Relaxed structures from a DFT study of a regular Al-O bond near the interface of amorphous Al2O3 on amorphous In3GaZn2O8

They can include metastable forms and reference structures, such as a clean host or a free molecule. Learned potentials proposed many of the starting structures, and made any amorphous part.

A reaction's end (Al52Ga10H2In30O159Zn20), relaxed in r2SCAN:
273
Lattice="11 0 0 0 11 0 0 0 26.1985" pbc="T T T"
In 8.246 3.564 0.234
O 0.364 10.07 0.224
O 7.651 9.641 0.323
In 2.612 3.746 0.679
Zn 3.644 0.333 0.782
O 5.572 7.285 0.765
Ga 5.796 5.354 0.981
O 6.014 3.183 1.053
In 9.471 9.079 1.132
Zn 7.56 0.487 1.172
O 9.412 4.977 1.152
In 3.515 7.476 1.153
O 1.395 7.766 1.22
O 3.917 5.24 1.406
In 0.157 6.053 1.424
O 9.012 2.125 1.618
Zn 10.933 2.438 1.633
O 3.315 9.696 1.778
O 3.342 2.03 1.92
Zn 1.378 9.761 1.982
O 1.066 3.894 2.281
O 6.005 0.171 2.413
O 9.463 7.453 2.423
O 0.86 0.806 2.57
O 8.902 10.536 2.598
In 5.411 2.151 2.734
O 6.566 5.616 2.741
Zn 8.489 5.667 2.701
O 3.975 7.246 3.226
Zn 4.182 5.173 3.405
Ga 2.363 1.558 3.461
Zn 8.878 2.734 3.476
Ga 10.366 0.088 3.572
O 0.593 6.489 3.629
O 0.257 9.427 3.641
In 4.281 9.438 3.625
O 7.202 1.993 3.973
O 9.461 4.473 4.04
Ga 10.208 7.702 4.138
O 4.749 3.504 4.167
O 6.165 8.928 4.226
In 7.253 10.714 4.193
O 3.525 0.347 4.292
In 0.662 4.405 4.316
Zn 2.336 7.092 4.32
O 10.055 1.539 4.599
In 6.425 6.882 4.555
O 2.683 5.256 4.804
O 1.792 2.567 4.898
O 8.551 7.134 5.025
O 2.948 8.695 5.253
Zn 1.193 9.478 5.387
In 6.309 2.905 5.621
O 8.867 10.185 5.568
O 6.858 5.011 5.684
O 10.854 8.094 5.912
O 6.333 0.502 5.999
Zn 4.301 0.526 6.052
In 8.972 4.988 6.072
In 3.127 3.906 6.223
O 0.136 4.845 6.314
O 5.184 6.955 6.283
In 9.157 1.077 6.465
Zn 1.19 1.58 6.519
O 4.515 2.401 6.613
O 8.13 2.971 6.757
In 8.881 8.415 6.85
O 1.195 10.653 6.866
Zn 0.398 6.567 7.081
In 3.902 8.262 7.147
Zn 5.869 5.494 7.322
O 10.628 1.976 7.516
O 4.291 10.315 7.62
O 2.124 2.83 7.744
O 9.373 6.428 7.661
O 1.794 7.761 7.883
O 7.179 8.751 8.011
In 6.426 10.763 8.006
O 4.169 4.735 8.081
Ga 0.939 9.471 8.219
O 8.357 0.558 8.367
In 3.998 2.556 8.708
O 10.179 9.161 8.79
O 5.942 1.716 8.91
In 7.773 2.773 8.852
O 6.828 4.825 8.919
In 0.382 3.026 9.094
Zn 8.638 5.598 9.252
O 4.374 8.049 9.264
O 9.444 3.848 9.693
Zn 2.292 7.505 9.823
O 1.809 9.663 9.846
In 6.569 8.185 9.946
In 3.944 10.127 9.874
O 3.245 1.097 10.017
In 9.273 0.062 10.145
In 4.838 5.203 10.056
O 6.066 10.232 10.199
Ga 10.163 8.047 10.333
O 10.839 1.356 10.388
O 1.845 3.735 10.38
O 8.509 7.199 10.41
O 0.538 6.904 10.614
Zn 1.477 0.44 10.668
O 4.639 3.252 10.722
Zn 5.961 1.625 10.915
O 7.953 1.651 10.861
O 3.212 6.304 11.058
O 6.021 6.496 11.164
O 9.854 9.513 11.507
Ga 3.003 2.732 11.556
In 9.245 2.928 11.825
In 1.437 5.302 11.83
O 3.718 9.541 12.008
Zn 7.881 6.358 12.13
O 2.087 1.286 12.325
In 4.483 7.488 12.291
O 10.845 4.001 12.393
O 7.939 4.497 12.556
O 6.245 8.591 12.647
O 5.283 1.241 12.674
O 2.884 4.06 12.844
Zn 5.51 10.36 12.774
O 9.995 1.393 13.291
Ga 9.904 8.957 13.282
O 8.689 7.553 13.479
Ga 0.813 1.437 13.595
In 2.437 9.477 13.639
O 0.606 8.383 13.728
O 0.898 5.663 14.004
O 3.383 7.53 13.993
Al 10.937 4.227 14.116
Ga 5.868 2.062 14.185
O 5.667 3.907 14.217
Al 7.524 4.209 14.249
Zn 3.836 4.502 14.342
O 7.676 2.409 14.469
In 7.12 8.509 14.557
O 6.351 10.464 14.648
O 1.293 10.958 14.581
O 0.892 2.885 14.726
O 9.376 9.911 14.801
Al 0.729 7.087 14.937
O 9.414 4.508 14.96
In 9.115 1.067 15.199
O 7.258 5.701 15.32
O 3.032 9.385 15.711
O 10.182 7.244 15.85
Al 3.618 7.634 15.833
O 5.217 1.57 15.904
O 4.025 5.76 15.887
Al 8.95 5.95 15.921
O 5.597 7.679 15.908
O 1.898 6.877 16.212
Al 6.134 0.07 16.265
O 2.971 3.52 16.278
Al 9.733 8.954 16.292
Al 1.791 10.532 16.275
Al 5.751 5.844 16.355
Al 1.181 2.647 16.476
O 8.048 8.466 16.614
O 10.348 2.059 16.691
Al 2.353 5.185 16.681
O 7.812 0.391 16.794
O 2.002 1.16 16.893
Al 4.505 2.858 16.936
O 0.237 9.736 16.929
O 0.606 4.302 17.064
O 5.709 4.167 17.196
Al 9.739 3.553 17.437
O 5.466 9.86 17.354
O 8.846 5.129 17.492
Al 6.491 8.287 17.462
O 3.838 7.76 17.828
O 8.004 2.857 17.875
O 6.584 6.403 17.934
Al 7.228 4.437 18.099
O 2.542 10.266 18.18
Al 4.048 9.428 18.296
Al 7.904 1.192 18.368
O 4.182 2.016 18.436
O 2.515 5.304 18.441
Al 2.493 1.144 18.723
Al 0.792 9.637 18.662
O 1.399 2.595 18.867
Al 2.677 6.977 18.898
Al 1.07 4.381 19.075
O 1.282 7.994 19.079
O 6.461 0.581 19.193
O 10.139 3.483 19.231
O 6.753 8.545 19.226
O 10.132 9.11 19.296
O 9.29 0.865 19.439
O 10.977 5.74 19.455
O 0.787 0.23 19.561
Al 10.856 1.855 19.591
Al 7.18 6.821 19.632
Al 5.048 1.563 19.946
O 7.451 4.785 19.855
Al 10.65 7.448 19.879
Al 9.381 5.042 20.002
O 8.888 6.827 20.052
O 4.435 9.419 20.069
Al 6.343 9.996 20.333
Al 9.432 10.321 20.335
O 3.308 0.926 20.415
O 3.393 6.798 20.501
O 5.899 2.877 20.925
O 5.922 6.463 20.898
O 1.747 4.387 20.951
O 7.955 10.008 21.139
Al 4.712 7.839 21.232
O 0.432 1.919 21.32
Al 6.09 4.664 21.336
O 5.528 0.441 21.383
Al 0.977 0.2 21.458
Al 3.799 10.524 21.485
Al 2.929 5.541 21.641
O 0.235 7.417 21.554
O 2.091 9.826 21.559
O 9.742 4.638 21.712
O 10.432 10.421 21.755
O 5.906 8.985 21.89
Al 1.373 3.112 22.131
H 7.008 6.984 22.08
O 4.338 4.605 22.178
Al 6.42 1.733 22.265
Al 0.204 5.734 22.448
Al 1.706 8.168 22.428
O 3.587 8.186 22.624
Al 7.492 9.197 22.692
O 8.136 2.099 22.752
O 7.146 4.726 22.83
O 1.902 6.306 22.848
H 9.164 6.461 22.84
Al 8.699 3.827 22.93
O 7.48 7.297 22.875
O 2.765 2.453 23.047
O 3.947 10.887 23.307
O 0.63 4.104 23.351
O 1.024 0.428 23.458
Al 4.15 3.474 23.549
O 9.842 6.334 23.543
Al 10.517 10.072 23.464
O 6.987 10.886 23.601
O 5.562 2.403 23.669
O 9.033 9.081 23.655
Al 2.661 0.884 23.927
O 0.768 8.819 23.891
Al 8.269 1.013 24.221
Al 6.744 5.987 24.195
O 5.069 6.378 24.158
Al 4.172 7.823 24.244
Al 5.37 10.701 24.369
O 9.843 0.355 24.61
O 9.346 3.773 24.585
Al 9.237 7.608 24.594
O 5.414 9.019 24.853
Al 0.078 3.884 24.997
O 4.018 3.398 25.317
O 7.693 7.181 25.292
Al 0.503 0.647 25.408
O 2.844 8.025 25.377
O 2.308 0.691 25.607
O 7.443 1.757 25.585
Al 5.636 2.453 25.586
O 6.702 4.801 25.595
Al 1.079 8.421 25.655
O 5.079 0.739 25.751
O 0.347 2.361 25.886
O 10.379 7.702 25.899
O 1.071 4.972 25.978
Al 6.583 8.343 26.029

A reaction's end (Al52Ga10H2In30O159Zn20), relaxed in r2SCAN:
273
Lattice="11 0 0 0 11 0 0 0 26.1985" pbc="T T T"
O 0.391 10.157 0.197
In 8.322 3.495 0.306
O 7.525 9.456 0.306
In 2.513 3.742 0.591
O 5.557 7.089 0.609
Zn 3.598 0.37 0.783
Zn 6.899 0.214 0.854
O 9.306 5.154 1.003
Ga 5.732 5.199 1.079
In 3.5 7.436 1.119
In 9.408 9.153 1.124
O 5.958 3.149 1.159
O 1.376 7.811 1.213
O 3.851 5.186 1.427
In 0.122 6.111 1.437
Zn 0.02 2.534 1.617
O 9.165 2.244 1.71
O 3.301 9.702 1.733
O 3.291 2.059 1.918
Zn 1.359 9.771 1.965
O 1.055 4.032 2.285
O 9.429 7.508 2.44
O 5.829 0.114 2.471
O 0.849 0.852 2.544
O 8.843 10.556 2.59
Zn 8.479 5.715 2.672
In 5.314 2.129 2.823
O 6.554 5.607 2.76
O 3.961 7.262 3.18
Zn 4.073 5.174 3.416
Ga 10.333 0.15 3.489
Ga 2.326 1.576 3.466
Zn 8.841 2.755 3.526
O 0.571 6.552 3.638
O 0.236 9.488 3.634
In 4.296 9.484 3.569
O 7.149 1.979 3.959
O 9.436 4.522 4.019
Ga 10.179 7.76 4.145
O 4.692 3.539 4.233
O 6.161 8.921 4.206
In 7.263 10.705 4.174
O 3.522 0.392 4.279
In 0.637 4.464 4.323
Zn 2.322 7.149 4.295
O 10.026 1.533 4.612
In 6.409 6.88 4.559
O 2.643 5.315 4.845
O 1.76 2.601 4.89
O 8.531 7.145 5.048
O 2.959 8.74 5.226
Zn 1.187 9.514 5.364
O 8.824 10.171 5.604
In 6.311 2.884 5.651
O 6.842 4.999 5.693
O 10.845 8.131 5.917
O 6.316 0.49 5.989
Zn 4.283 0.507 6.053
In 8.949 5.021 6.062
In 3.152 3.896 6.184
O 0.095 4.856 6.319
O 5.176 6.957 6.287
In 9.162 1.057 6.477
Zn 1.184 1.597 6.516
O 4.509 2.377 6.626
O 8.141 2.963 6.756
In 8.862 8.422 6.869
O 1.226 10.665 6.864
Zn 0.387 6.585 7.065
In 3.889 8.27 7.135
Zn 5.863 5.497 7.328
O 10.633 1.928 7.553
O 4.284 10.315 7.628
O 2.118 2.861 7.727
O 9.367 6.449 7.672
O 1.79 7.769 7.877
O 7.165 8.757 8.041
In 6.417 10.768 8.005
O 4.176 4.73 8.084
Ga 0.939 9.481 8.21
O 8.346 0.557 8.378
In 3.986 2.564 8.707
O 10.182 9.178 8.804
O 5.94 1.723 8.907
In 7.78 2.775 8.855
O 6.836 4.825 8.922
In 0.387 3.035 9.09
Zn 8.64 5.606 9.257
O 4.36 8.053 9.268
O 9.453 3.857 9.697
Zn 2.301 7.499 9.816
O 1.799 9.674 9.846
In 3.93 10.133 9.872
O 3.23 1.108 10.019
In 6.565 8.197 9.973
In 9.283 0.063 10.144
In 4.847 5.196 10.058
O 6.047 10.247 10.219
Ga 10.174 8.052 10.341
O 10.828 1.381 10.421
O 1.846 3.728 10.389
O 8.517 7.205 10.424
O 0.55 6.908 10.624
Zn 1.462 0.444 10.675
O 4.643 3.247 10.727
Zn 5.967 1.62 10.911
O 7.96 1.655 10.867
O 3.217 6.294 11.063
O 6.029 6.489 11.169
O 9.867 9.517 11.52
Ga 3.007 2.716 11.555
In 9.275 2.92 11.82
In 1.446 5.294 11.839
O 3.722 9.534 12.009
Zn 7.896 6.348 12.133
O 2.094 1.269 12.337
In 4.487 7.483 12.288
O 10.857 4.005 12.422
O 7.971 4.493 12.578
O 6.256 8.587 12.638
O 5.293 1.239 12.677
O 2.887 4.041 12.849
Zn 5.52 10.357 12.756
O 10.008 1.396 13.311
Ga 9.919 8.952 13.291
O 8.701 7.548 13.491
Ga 0.828 1.427 13.615
In 2.445 9.468 13.638
O 0.618 8.363 13.732
O 0.932 5.639 14.045
O 3.397 7.524 13.996
Al 10.961 4.207 14.148
Ga 5.877 2.056 14.188
O 5.681 3.904 14.227
Al 7.54 4.195 14.261
Zn 3.849 4.498 14.333
O 7.684 2.399 14.488
In 7.131 8.505 14.553
O 1.286 10.931 14.587
O 6.351 10.449 14.65
O 0.911 2.862 14.759
O 9.397 9.903 14.817
Al 0.748 7.078 14.949
O 9.441 4.48 15.01
In 9.133 1.063 15.213
O 7.28 5.685 15.335
O 3.053 9.38 15.714
Al 3.636 7.633 15.835
O 5.225 1.561 15.908
O 4.035 5.753 15.882
Al 8.967 5.944 15.939
O 10.201 7.233 15.862
O 5.614 7.67 15.907
O 1.916 6.888 16.23
Al 6.138 0.06 16.264
O 2.981 3.512 16.298
Al 5.761 5.83 16.348
Al 9.751 8.941 16.302
Al 1.802 10.508 16.272
Al 1.211 2.628 16.517
O 8.066 8.452 16.626
O 10.372 2.04 16.72
Al 2.362 5.185 16.675
O 7.816 0.38 16.794
O 2.043 1.126 16.887
Al 4.517 2.85 16.94
O 0.267 9.701 16.954
O 0.618 4.304 17.07
O 5.723 4.158 17.198
Al 9.766 3.559 17.423
O 5.484 9.852 17.371
O 8.865 5.136 17.522
Al 6.505 8.281 17.462
O 3.87 7.759 17.84
O 8.026 2.851 17.862
O 6.584 6.392 17.929
Al 7.245 4.418 18.095
O 2.571 10.245 18.219
Al 4.082 9.415 18.336
Al 7.907 1.187 18.362
O 4.199 2.012 18.443
O 2.54 5.303 18.431
Al 2.525 1.123 18.717
Al 0.83 9.616 18.689
O 1.405 2.565 18.808
Al 2.731 6.962 18.917
Al 1.115 4.365 19.081
O 6.467 0.575 19.199
O 10.159 3.482 19.231
O 1.339 7.984 19.166
O 6.77 8.526 19.239
O 10.166 9.087 19.322
O 9.307 0.864 19.41
O 0.027 5.732 19.5
O 0.775 0.207 19.579
Al 10.868 1.842 19.557
Al 7.169 6.788 19.604
O 7.46 4.775 19.852
Al 10.701 7.436 19.908
Al 5.058 1.541 19.954
Al 9.419 5.02 19.996
O 8.905 6.815 20.012
O 4.486 9.387 20.124
Al 6.357 9.984 20.348
Al 9.479 10.341 20.322
O 3.333 0.894 20.404
O 3.486 6.761 20.497
O 5.907 2.852 20.936
O 1.857 4.292 20.868
O 5.981 6.449 20.938
O 7.975 10.092 21.105
O 0.421 1.919 21.292
Al 6.087 4.643 21.332
Al 4.773 7.812 21.293
O 5.536 0.4 21.4
Al 0.942 0.204 21.487
H 8.649 7.229 21.518
Al 3.778 10.496 21.5
Al 2.943 5.498 21.594
O 0.087 7.451 21.646
O 2.061 9.831 21.556
O 9.721 4.71 21.732
O 10.402 10.422 21.802
H 7.22 6.972 22.025
O 6.016 8.916 21.984
Al 1.385 3.101 22.093
O 4.354 4.576 22.179
Al 6.437 1.696 22.271
O 8.054 7.409 22.314
Al 1.675 8.177 22.425
Al 0.135 5.779 22.56
O 3.582 8.247 22.599
O 8.132 2.142 22.715
O 1.901 6.327 22.729
Al 7.62 9.305 22.667
O 7.141 4.762 22.837
Al 8.709 3.866 22.93
O 2.78 2.405 22.98
O 0.68 4.093 23.303
O 3.954 10.888 23.326
O 1.016 0.436 23.455
Al 4.137 3.409 23.512
Al 10.521 10.089 23.533
O 7.036 10.944 23.61
O 5.572 2.374 23.675
O 9.059 9.056 23.739
Al 2.648 0.881 23.906
O 0.778 8.826 23.901
O 10.197 6.015 24.029
O 5.084 6.425 24.011
Al 8.314 1.147 24.234
Al 4.139 7.843 24.215
Al 6.604 5.715 24.284
Al 5.397 10.709 24.358
Al 9.317 7.43 24.504
O 9.853 0.425 24.629
O 9.297 3.604 24.577
O 5.38 9.019 24.84
Al 10.976 4.225 24.914
O 7.618 7.054 24.94
O 4.004 3.401 25.284
Al 0.504 0.788 25.428
O 2.822 7.997 25.361
O 2.327 0.793 25.592
O 7.432 1.747 25.645
Al 5.666 2.565 25.604
O 6.576 4.544 25.595
Al 1.038 8.452 25.669
O 5.167 0.723 25.814
O 0.429 2.552 25.853
O 10.287 7.827 25.933
Al 6.555 8.158 25.871
O 1.088 5.118 25.985

A reaction's end (Al52Ga10H2In30O159Zn20), relaxed in r2SCAN:
273
Lattice="11 0 0 0 11 0 0 0 26.1985" pbc="T T T"
In 8.228 3.575 0.235
O 0.352 10.077 0.197
O 7.593 9.64 0.329
In 2.59 3.727 0.692
O 5.515 7.254 0.746
Zn 3.644 0.33 0.787
Ga 5.762 5.334 0.979
O 5.997 3.189 1.07
In 3.462 7.46 1.144
In 9.431 9.062 1.083
Zn 7.54 0.484 1.185
O 9.392 4.961 1.176
O 1.34 7.777 1.193
O 3.887 5.223 1.417
In 0.111 6.075 1.419
O 8.975 2.12 1.623
Zn 10.896 2.433 1.652
O 3.289 9.689 1.764
O 3.331 2.021 1.93
Zn 1.346 9.763 1.954
O 1.054 3.855 2.299
O 5.978 0.172 2.421
O 9.441 7.45 2.413
O 0.837 0.792 2.563
O 8.882 10.514 2.581
In 5.388 2.152 2.749
O 6.541 5.62 2.738
Zn 8.465 5.666 2.717
O 3.93 7.245 3.212
Zn 4.157 5.177 3.41
Ga 2.333 1.549 3.459
Zn 8.856 2.729 3.482
Ga 10.341 0.07 3.561
O 0.571 6.482 3.618
O 0.244 9.417 3.638
In 4.253 9.43 3.613
O 7.18 1.988 3.979
O 9.442 4.466 4.047
Ga 10.192 7.706 4.127
O 4.73 3.512 4.186
O 6.139 8.918 4.215
In 7.233 10.701 4.19
O 3.499 0.337 4.293
In 0.646 4.399 4.316
Zn 2.307 7.09 4.324
O 10.036 1.524 4.588
In 6.413 6.877 4.558
O 2.66 5.256 4.812
O 1.777 2.557 4.903
O 8.538 7.131 5.019
O 2.933 8.689 5.255
Zn 1.178 9.477 5.382
In 6.299 2.898 5.631
O 8.853 10.177 5.56
O 6.85 5.005 5.687
O 10.843 8.087 5.906
Zn 4.287 0.512 6.047
O 6.32 0.488 5.998
In 8.961 4.982 6.077
In 3.125 3.889 6.208
O 0.121 4.838 6.316
O 5.171 6.946 6.282
In 9.151 1.069 6.461
Zn 1.184 1.571 6.524
O 4.507 2.383 6.618
O 8.122 2.962 6.759
In 8.873 8.409 6.844
O 1.185 10.646 6.867
Zn 0.39 6.562 7.077
In 3.89 8.256 7.144
Zn 5.86 5.487 7.323
O 10.62 1.966 7.519
O 4.282 10.307 7.622
O 2.118 2.828 7.743
O 9.363 6.426 7.662
O 1.783 7.755 7.885
O 7.171 8.745 8.003
In 6.417 10.759 8.006
O 4.166 4.724 8.082
Ga 0.933 9.466 8.222
O 8.35 0.551 8.364
In 3.991 2.553 8.709
O 10.173 9.161 8.795
O 5.937 1.711 8.915
In 7.771 2.767 8.853
O 6.825 4.821 8.921
In 0.379 3.024 9.092
Zn 8.634 5.594 9.254
O 4.367 8.04 9.26
O 9.442 3.845 9.694
Zn 2.288 7.502 9.823
O 1.805 9.66 9.848
In 6.563 8.174 9.933
In 3.94 10.121 9.874
O 3.245 1.092 10.018
In 9.275 0.057 10.139
In 4.833 5.201 10.055
O 6.062 10.218 10.2
Ga 10.159 8.045 10.336
O 10.836 1.355 10.392
O 1.844 3.734 10.381
O 8.505 7.196 10.411
O 0.534 6.903 10.617
Zn 1.476 0.441 10.669
O 4.637 3.25 10.727
Zn 5.958 1.626 10.918
O 7.953 1.646 10.862
O 3.209 6.304 11.061
O 6.018 6.495 11.163
O 9.854 9.511 11.511
Ga 3.001 2.737 11.56
In 9.246 2.925 11.824
In 1.435 5.302 11.829
O 3.721 9.537 12.011
Zn 7.878 6.361 12.133
O 2.088 1.288 12.326
In 4.482 7.484 12.296
O 10.848 3.996 12.392
O 7.941 4.498 12.56
O 5.291 1.235 12.68
O 6.243 8.582 12.663
O 2.885 4.065 12.85
Zn 5.518 10.354 12.775
O 10.001 1.397 13.3
Ga 9.909 8.955 13.286
O 8.694 7.551 13.487
Ga 0.819 1.441 13.601
In 2.446 9.48 13.647
O 0.615 8.39 13.736
O 0.894 5.669 13.998
O 3.391 7.527 14.004
Al 10.938 4.229 14.113
Ga 5.87 2.058 14.191
O 5.668 3.904 14.225
Al 7.525 4.208 14.252
Zn 3.842 4.512 14.345
O 7.679 2.41 14.475
In 7.124 8.506 14.566
O 1.313 10.969 14.592
O 0.901 2.894 14.729
O 6.357 10.463 14.656
O 9.385 9.913 14.805
Al 0.741 7.088 14.939
O 9.418 4.507 14.961
In 9.119 1.067 15.204
O 7.261 5.703 15.321
O 3.041 9.386 15.718
Al 3.627 7.637 15.846
O 5.221 1.568 15.912
O 4.034 5.76 15.904
Al 8.956 5.955 15.915
O 10.194 7.245 15.852
O 5.605 7.679 15.925
O 1.906 6.872 16.219
Al 6.138 0.068 16.273
O 2.976 3.522 16.298
Al 9.746 8.954 16.292
Al 1.806 10.537 16.284
Al 5.761 5.847 16.368
Al 1.189 2.652 16.475
O 8.062 8.464 16.618
O 10.356 2.065 16.695
Al 2.369 5.189 16.703
O 7.817 0.394 16.801
O 2.001 1.165 16.913
Al 4.516 2.859 16.946
O 0.25 9.737 16.931
O 0.611 4.302 17.079
O 5.72 4.17 17.207
Al 9.736 3.555 17.439
O 5.478 9.856 17.368
O 8.853 5.135 17.486
Al 6.511 8.286 17.474
O 3.841 7.762 17.844
O 8.013 2.862 17.88
O 6.603 6.402 17.946
Al 7.242 4.447 18.105
O 2.56 10.265 18.192
Al 4.067 9.426 18.323
Al 7.908 1.195 18.374
O 4.196 2.014 18.445
O 2.496 5.31 18.471
Al 2.506 1.15 18.734
Al 0.802 9.637 18.662
O 1.422 2.61 18.904
Al 2.68 6.986 18.918
Al 1.023 4.392 19.054
O 1.277 7.994 19.082
O 6.473 0.576 19.205
O 10.156 3.494 19.234
O 6.778 8.546 19.235
O 10.126 9.113 19.29
O 9.302 0.877 19.439
O 10.938 5.761 19.451
O 0.793 0.231 19.556
Al 10.869 1.859 19.591
Al 7.166 6.822 19.663
O 7.484 4.776 19.86
Al 10.64 7.463 19.886
Al 5.063 1.551 19.955
Al 9.373 5.042 20.046
O 4.471 9.413 20.096
O 8.865 6.838 20.17
Al 9.447 10.336 20.334
O 3.325 0.919 20.422
Al 6.359 9.985 20.351
O 3.387 6.818 20.52
O 5.915 2.869 20.924
O 5.891 6.422 20.862
O 1.65 4.444 21.027
O 7.974 10.032 21.146
O 0.437 1.909 21.318
Al 6.087 4.667 21.33
Al 4.76 7.806 21.27
O 5.544 0.427 21.402
Al 0.99 0.194 21.452
O 0.259 7.449 21.547
O 2.102 9.829 21.547
Al 3.808 10.512 21.499
Al 2.95 5.542 21.639
O 9.774 4.607 21.739
O 10.447 10.419 21.755
O 5.976 8.931 21.91
Al 1.391 3.066 22.149
H 8.002 6.874 22.138
O 4.33 4.573 22.158
Al 6.428 1.738 22.274
Al 0.309 5.578 22.421
Al 1.744 8.176 22.429
O 3.611 8.227 22.624
Al 7.532 9.221 22.699
O 8.143 2.109 22.777
O 7.142 4.718 22.814
O 1.945 6.312 22.843
H 10.341 7.21 22.797
Al 8.696 3.841 22.939
O 2.798 2.422 23.023
O 7.679 7.257 22.966
O 3.953 10.88 23.322
O 0.674 4.034 23.399
O 1.031 0.445 23.457
Al 4.151 3.466 23.547
O 10.183 6.505 23.513
Al 10.541 10.103 23.476
O 6.99 10.881 23.617
O 5.567 2.406 23.673
O 9.059 9.12 23.666
Al 2.669 0.878 23.939
O 0.8 8.854 23.868
O 5.074 6.397 24.079
Al 8.263 1.009 24.233
Al 6.73 5.962 24.168
Al 4.159 7.824 24.248
Al 5.373 10.699 24.39
Al 9.141 7.54 24.486
O 9.849 0.39 24.609
O 9.337 3.917 24.592
O 5.391 9.016 24.871
Al 0.066 3.915 25.031
O 4 3.404 25.313
O 7.647 7.142 25.326
Al 0.496 0.67 25.424
O 2.811 7.99 25.365
O 2.3 0.739 25.621
O 7.442 1.776 25.584
Al 5.632 2.478 25.588
O 6.644 4.762 25.567
Al 1.025 8.401 25.622
O 5.077 0.755 25.758
O 10.294 7.726 25.848
O 0.301 2.379 25.903
O 1.066 4.986 26.012
Al 6.548 8.321 26.045
